Relaxed structures: Ba2Cu2BiS5

Films of Ba2Cu2BiS5 with (010) faces were cut to different thicknesses. Each has the bulk's composition, and bare surfaces. Indices refer to the conventional cell of the ordered crystal (C2/m). The in-plane lattice was held at the bulk's, and all atoms relaxed.

Ba2Cu2BiS5 (C2/m), relaxed in PBEsol:
{"group": "C2/m", "cell": {"a": 13.4, "b": 4.028, "c": 9.29, "beta": 115.59}, "sites": [["Ba", "4i", 0.1789, 0, 0.7066], ["Bi", "2a", 0, 0, 0], ["Cu", "4i", 0.0595, 0.5, 0.307], ["S", "2d", 0, 0.5, 0.5], ["S", "4i", 0.117, 0.5, 0.9272], ["S", "4i", 0.1474, 0, 0.3246]]}

Ba2Cu2BiS5 (C2/m), relaxed in r2SCAN+D3(BJ)-ATM:
{"group": "C2/m", "cell": {"a": 13.535, "b": 4.063, "c": 9.387, "beta": 115.49}, "sites": [["Ba", "4i", 0.1789, 0, 0.7095], ["Bi", "2a", 0, 0, 0], ["Cu", "4i", 0.0618, 0.5, 0.3118], ["S", "2d", 0, 0.5, 0.5], ["S", "4i", 0.1159, 0.5, 0.929], ["S", "4i", 0.1457, 0, 0.3219]]}

The (010) surface of Ba2Cu2BiS5 (C2/m), 4.0 Å film, relaxed in r2SCAN:
20
Lattice="12.8161 -0.0253 0 -2.648 9.0585 0 0 0 15.014" pbc="T T F"
Bi 5.084 4.517 5.617
S 7.44 2.852 5.878
S 2.728 6.181 5.878
S -1.324 4.529 6.535
Ba 9.195 0.182 6.856
Ba 0.973 8.852 6.856
Cu 6.156 1.785 7.327
S 4.159 2.885 7.298
S 6.009 6.149 7.298
Cu 4.012 7.248 7.327
S 0.925 1.632 7.716
Cu 11.744 2.707 7.687
Cu -1.576 6.327 7.687
S 9.243 7.401 7.716
Ba 8.705 4.31 8.158
Ba 1.463 4.724 8.158
S 6.408 -0.013 8.479
S 10.46 1.639 9.136
S -0.292 7.394 9.136
Bi 0 0 9.397

The (010) surface of Ba2Cu2BiS5 (C2/m), 4.0 Å film, relaxed in PBEsol:
20
Lattice="12.5832 -0.0019 0 -2.5837 8.9234 0 0 0 15.014" pbc="T T F"
Bi 5 4.461 5.595
S 7.322 2.807 5.884
S 2.677 6.114 5.884
S -1.292 4.462 6.508
Ba 9.018 0.213 6.861
Ba 0.982 8.709 6.861
Cu 6.033 1.771 7.334
S 4.047 2.843 7.272
S 5.953 6.079 7.272
Cu 3.966 7.15 7.334
S 0.953 1.618 7.742
Cu 11.55 2.687 7.68
Cu -1.55 6.234 7.68
S 9.046 7.303 7.742
Ba 8.565 4.246 8.153
Ba 1.434 4.675 8.153
S 6.292 -0.001 8.506
S 10.261 1.651 9.129
S -0.261 7.27 9.129
Bi 0 0 9.419

The (010) surface of Ba2Cu2BiS5 (C2/m), 4.0 Å film, relaxed in r2SCAN+D3(BJ)-ATM:
20
Lattice="12.7304 -0.0122 0 -2.6212 9.0138 0 0 0 15.014" pbc="T T F"
Bi 5.055 4.501 5.599
S 7.406 2.839 5.871
S 2.703 6.162 5.871
S -1.311 4.507 6.526
Ba 9.145 0.196 6.841
Ba 0.964 8.806 6.841
Cu 6.118 1.78 7.323
S 4.126 2.878 7.283
S 5.983 6.124 7.283
Cu 3.991 7.221 7.323
S 0.929 1.623 7.731
Cu 11.667 2.708 7.691
Cu -1.558 6.293 7.691
S 9.18 7.378 7.731
Ba 8.64 4.293 8.173
Ba 1.47 4.709 8.173
S 6.365 -0.006 8.488
S 10.379 1.649 9.143
S -0.27 7.352 9.143
Bi 0 0 9.415

The (010) surface of Ba2Cu2BiS5 (C2/m), 6.0 Å film, relaxed in r2SCAN:
30
Lattice="12.8161 -0.0253 0 -2.648 9.0585 0 0 0 17.028" pbc="T T F"
S -1.324 4.529 6.288
S 6.974 2.51 6.358
S 3.194 6.523 6.358
Ba 3.955 0.328 6.494
Ba 6.214 8.706 6.494
S 1.095 1.755 6.573
Bi 5.084 4.517 6.603
S 9.073 7.278 6.573
Cu 11.847 2.473 7.002
Cu -1.679 6.56 7.002
Bi 0 0 8.514
S 6.408 -0.013 8.514
S 10.374 1.48 8.514
Cu 6.786 2.171 8.514
S 3.854 3.157 8.514
Ba 9.145 4.476 8.514
Ba 1.023 4.557 8.514
S 6.314 5.877 8.514
Cu 3.382 6.862 8.514
S -0.206 7.553 8.514
Cu 11.847 2.473 10.026
Cu -1.679 6.56 10.026
Bi 5.084 4.517 10.425
Ba 3.955 0.328 10.534
S 1.095 1.755 10.455
S 9.073 7.278 10.455
Ba 6.214 8.706 10.534
S 6.974 2.51 10.67
S -1.324 4.529 10.74
S 3.194 6.523 10.67

The (010) surface of Ba2Cu2BiS5 (C2/m), 6.0 Å film, relaxed in PBEsol:
30
Lattice="12.5832 -0.0019 0 -2.5837 8.9234 0 0 0 17.028" pbc="T T F"
S -1.292 4.462 6.32
S 6.809 2.42 6.35
S 3.19 6.501 6.35
Ba 3.921 0.373 6.517
Ba 6.078 8.549 6.517
S 1.101 1.763 6.601
Bi 5 4.461 6.636
S 8.898 7.159 6.601
Cu 11.619 2.444 7.076
Cu -1.62 6.478 7.076
Bi 0 0 8.514
S 6.292 -0.001 8.514
S 10.124 1.47 8.514
Cu 6.595 2.192 8.514
S 3.723 3.076 8.514
Ba 9 4.404 8.514
Ba 1 4.518 8.514
S 6.276 5.846 8.514
Cu 3.405 6.73 8.514
S -0.124 7.451 8.514
Cu 11.619 2.444 9.952
Cu -1.62 6.478 9.952
S 1.101 1.763 10.427
Bi 5 4.461 10.392
S 8.898 7.159 10.427
Ba 3.921 0.373 10.511
Ba 6.078 8.549 10.511
S 6.809 2.42 10.678
S -1.292 4.462 10.708
S 3.19 6.501 10.678

The (010) surface of Ba2Cu2BiS5 (C2/m), 6.0 Å film, relaxed in r2SCAN+D3(BJ)-ATM:
30
Lattice="12.7304 -0.0122 0 -2.6212 9.0138 0 0 0 17.028" pbc="T T F"
S -1.311 4.507 6.276
S 6.959 2.515 6.359
S 3.15 6.487 6.359
Ba 3.935 0.328 6.49
Ba 6.175 8.674 6.49
S 1.091 1.751 6.573
Bi 5.055 4.501 6.601
S 9.019 7.251 6.573
Cu 11.755 2.47 7.003
Cu -1.646 6.532 7.003
Bi 0 0 8.514
S 6.365 -0.006 8.514
S 10.292 1.488 8.514
Cu 6.76 2.172 8.514
S 3.841 3.132 8.514
Ba 1.026 4.526 8.514
Ba 9.083 4.476 8.514
S 6.268 5.87 8.514
Cu 3.349 6.829 8.514
S -0.183 7.514 8.514
Cu 11.755 2.47 10.025
Cu -1.646 6.532 10.025
Bi 5.055 4.501 10.427
Ba 3.935 0.328 10.538
S 1.091 1.751 10.455
S 9.019 7.251 10.455
Ba 6.175 8.674 10.538
S 6.959 2.515 10.669
S 3.15 6.487 10.669
S -1.311 4.507 10.752

The (010) surface of Ba2Cu2BiS5 (C2/m), 8.1 Å film, relaxed in r2SCAN:
40
Lattice="12.8161 -0.0253 0 -2.648 9.0585 0 0 0 19.042" pbc="T T F"
S -1.324 4.529 5.825
S 0.909 1.733 6.451
S 6.943 2.364 6.494
S 3.225 6.67 6.494
S 9.26 7.3 6.451
Ba 4.256 0.432 6.814
Cu 11.678 2.555 6.778
Bi 5.084 4.517 6.758
Cu -1.51 6.478 6.778
Ba 5.912 8.601 6.814
Ba 9.018 4.439 7.878
Ba 1.15 4.594 7.878
Bi 0 0 8.188
S 10.419 1.496 8.382
S 3.859 3.053 8.436
S 6.309 5.98 8.436
S -0.251 7.538 8.382
Cu 6.785 2.145 8.711
Cu 3.383 6.888 8.711
S 6.408 -0.013 9.159
S -1.324 4.529 9.883
Cu 11.115 2.346 10.33
Cu -0.947 6.687 10.33
S 1.225 1.464 10.606
S 8.943 7.569 10.606
S 7.481 2.996 10.66
S 2.687 6.037 10.66
Bi 5.084 4.517 10.854
Ba 8.882 0.052 11.164
Ba 1.286 8.981 11.164
Ba 0.828 4.085 12.228
Ba 9.34 4.948 12.228
Bi 0 0 12.283
Cu 6.222 1.936 12.264
Cu 3.946 7.097 12.264
S 10.957 2.128 12.548
S -0.789 6.906 12.548
S 4.176 2.783 12.591
S 5.993 6.25 12.591
S 6.408 -0.013 13.217

The (010) surface of Ba2Cu2BiS5 (C2/m), 8.1 Å film, relaxed in PBEsol:
40
Lattice="12.5832 -0.0019 0 -2.5837 8.9234 0 0 0 19.042" pbc="T T F"
S -1.292 4.462 5.972
S 0.935 1.794 6.469
S 6.817 2.352 6.48
S 3.182 6.57 6.48
S 9.065 7.127 6.469
Ba 4.196 0.341 6.818
Bi 5 4.461 6.811
Ba 5.803 8.581 6.818
Cu 11.474 2.528 6.94
Cu -1.474 6.394 6.94
Ba 8.816 4.353 7.992
Ba 1.184 4.569 7.992
Bi 0 0 8.138
S 10.211 1.495 8.485
S 3.894 2.9 8.54
S 6.105 6.021 8.54
S -0.211 7.427 8.485
Cu 6.264 2.233 8.704
Cu 3.735 6.689 8.704
S 6.292 -0.001 9.098
S -1.292 4.462 9.944
Cu 11.319 2.226 10.338
Cu -1.319 6.695 10.338
S 1.106 1.56 10.502
S 8.894 7.361 10.502
S 7.372 2.964 10.557
S 2.627 5.957 10.557
Bi 5 4.461 10.904
Ba 8.767 0.106 11.05
Ba 1.232 8.816 11.05
Cu 6.109 1.931 12.102
Cu 3.89 6.991 12.102
Bi 0 0 12.231
Ba 0.803 4.12 12.224
Ba 9.196 4.802 12.224
S 10.765 2.107 12.562
S 4.065 2.667 12.573
S 5.935 6.255 12.573
S -0.766 6.815 12.562
S 6.292 -0.001 13.07

The (010) surface of Ba2Cu2BiS5 (C2/m), 8.1 Å film, relaxed in r2SCAN+D3(BJ)-ATM:
40
Lattice="12.7304 -0.0122 0 -2.6212 9.0138 0 0 0 19.042" pbc="T T F"
S -1.311 4.507 5.855
S 0.927 1.731 6.452
S 6.913 2.37 6.482
S 3.197 6.632 6.482
S 9.182 7.27 6.452
Ba 4.212 0.422 6.795
Cu 11.605 2.546 6.803
Bi 5.055 4.501 6.78
Cu -1.496 6.456 6.803
Ba 5.898 8.58 6.795
Ba 8.956 4.438 7.922
Ba 1.153 4.563 7.922
Bi 0 0 8.185
S 10.343 1.5 8.402
S -0.234 7.502 8.402
S 3.861 3.014 8.469
S 6.248 5.988 8.469
Cu 6.694 2.16 8.698
Cu 3.416 6.842 8.698
S 6.365 -0.006 9.13
S -1.311 4.507 9.912
Cu 11.091 2.329 10.344
Cu -0.982 6.673 10.344
S 1.194 1.487 10.573
S 7.442 2.989 10.64
S 2.668 6.013 10.64
S 8.915 7.515 10.573
Bi 5.055 4.501 10.857
Ba 8.829 0.05 11.12
Ba 1.281 8.951 11.12
Cu 6.18 1.943 12.239
Ba 0.843 4.079 12.247
Ba 9.266 4.922 12.247
Cu 3.929 7.059 12.239
Bi 0 0 12.262
S 10.872 2.119 12.56
S 4.128 2.77 12.59
S 5.981 6.232 12.59
S -0.763 6.883 12.56
S 6.365 -0.006 13.187
